Relaxed surfaces of AgTaO3 (C2/m)

Miller indices refer to the conventional cell with roughly a = 9.5 Å, b = 8.4 Å, c = 7.3 Å, beta = 87.0°. A slab's termination, or an adsorbate's site, needn't be the most stable one. Unless it was free, the lattice is the bulk crystal's, which may come from another functional.

A (001) slab with CO added as an adsorbate (8 Ag, 1 C, 25 O and 8 Ta atoms), relaxed in r2SCAN with the first 21 atoms held:
42
Lattice="6.3325 0 0 0.8287 6.278 0 0 0 29.2931" pbc="T T F"
O 4.697 4.003 6.518
Ag 4.19 1.943 6.698
O 4.486 0.278 8.017
Ag 1.669 2.217 8.051
O 0.867 4.378 8.08
Ta 5.224 4.583 8.147
O 3.462 4.766 9.046
O 5.233 2.79 9.069
O 0.739 0.668 9.412
Ta 5.037 1.097 9.848
Ta 1.764 4.923 9.778
O 6.037 5.35 10.17
O 3.312 1.199 10.564
O 1.546 3.227 10.63
Ta 1.563 1.431 11.425
O 5.881 1.52 11.582
O 2.257 5.705 11.566
Ag 5.144 4.532 11.897
O 2.038 1.813 13.125
Ag 4.886 0.861 13.423
Ag 1.505 4.742 13.37
O 4.383 3.778 13.678
Ag 1.237 1.08 14.888
O 6.854 4.085 15.221
O 4.958 6.184 15.226
Ta 4.848 4.168 15.381
O 4.831 2.389 16.199
O 3.092 4.423 16.234
O 0.353 0.27 16.615
Ta 4.619 0.678 17
Ta 1.383 4.514 16.972
O 5.669 4.931 17.368
O 2.932 0.805 17.777
O 1.175 2.823 17.763
Ta 1.155 0.99 18.63
O 5.519 1.235 18.694
O 1.845 5.313 18.783
Ag 5.128 3.421 18.983
Ag 2.674 3.476 20.147
O 1.609 1.638 20.259
C 4.346 4.704 20.455
O 4.713 5.573 21.091

A (001) slab (8 Ag, 24 O and 8 Ta atoms), relaxed in HSE06+D4 with the first 21 atoms held:
40
Lattice="6.3325 0 0 0.8287 6.278 0 0 0 29.2931" pbc="T T F"
O 4.697 4.003 6.518
Ag 4.19 1.943 6.698
O 4.486 0.278 8.017
Ag 1.669 2.217 8.051
O 0.867 4.378 8.08
Ta 5.224 4.583 8.147
O 3.462 4.766 9.046
O 5.233 2.79 9.069
O 0.739 0.668 9.412
Ta 5.037 1.097 9.848
Ta 1.764 4.923 9.778
O 6.037 5.35 10.17
O 3.312 1.199 10.564
O 1.546 3.227 10.63
Ta 1.563 1.431 11.425
O 5.881 1.52 11.582
O 2.257 5.705 11.566
Ag 5.144 4.532 11.897
O 2.038 1.813 13.125
Ag 4.886 0.861 13.423
Ag 1.505 4.742 13.37
O 4.4 3.817 13.695
Ag 1.308 1.127 14.935
O 6.868 4.106 15.225
O 5.001 6.188 15.241
Ta 4.86 4.188 15.391
O 4.867 2.393 16.173
O 3.108 4.429 16.231
O 0.385 0.27 16.625
Ta 1.39 4.525 16.947
Ta 4.664 0.695 17.014
O 5.693 4.953 17.381
O 2.973 0.845 17.75
O 1.213 2.829 17.709
Ta 1.203 1.033 18.623
O 5.564 1.245 18.698
Ag 4.814 3.41 18.765
O 1.93 5.343 18.764
Ag 2.139 3.703 20.142
O 1.7 1.616 20.252

A (001) slab with CO added as an adsorbate (8 Ag, 1 C, 25 O and 8 Ta atoms), relaxed in HSE06+D4 with the first 21 atoms held:
42
Lattice="6.3325 0 0 0.8287 6.278 0 0 0 29.2931" pbc="T T F"
O 4.697 4.003 6.518
Ag 4.19 1.943 6.698
O 4.486 0.278 8.017
Ag 1.669 2.217 8.051
O 0.867 4.378 8.08
Ta 5.224 4.583 8.147
O 3.462 4.766 9.046
O 5.233 2.79 9.069
O 0.739 0.668 9.412
Ta 5.037 1.097 9.848
Ta 1.764 4.923 9.778
O 6.037 5.35 10.17
O 3.312 1.199 10.564
O 1.546 3.227 10.63
Ta 1.563 1.431 11.425
O 5.881 1.52 11.582
O 2.257 5.705 11.566
Ag 5.144 4.532 11.897
O 2.038 1.813 13.125
Ag 4.886 0.861 13.423
Ag 1.505 4.742 13.37
O 4.429 3.837 13.718
Ag 1.294 1.152 14.935
O 6.875 4.13 15.246
O 4.994 6.218 15.255
Ta 4.874 4.208 15.419
O 4.854 2.426 16.219
O 3.114 4.463 16.251
O 0.378 0.308 16.628
Ta 4.653 0.716 17.014
Ta 1.407 4.555 16.982
O 5.7 4.972 17.387
O 2.968 0.844 17.782
O 1.214 2.861 17.757
Ta 1.187 1.03 18.619
O 5.553 1.272 18.699
O 1.878 5.36 18.78
Ag 5.138 3.446 18.984
O 1.638 1.664 20.248
Ag 2.672 3.523 20.174
C 4.36 4.797 20.43
O 4.732 5.691 21.007
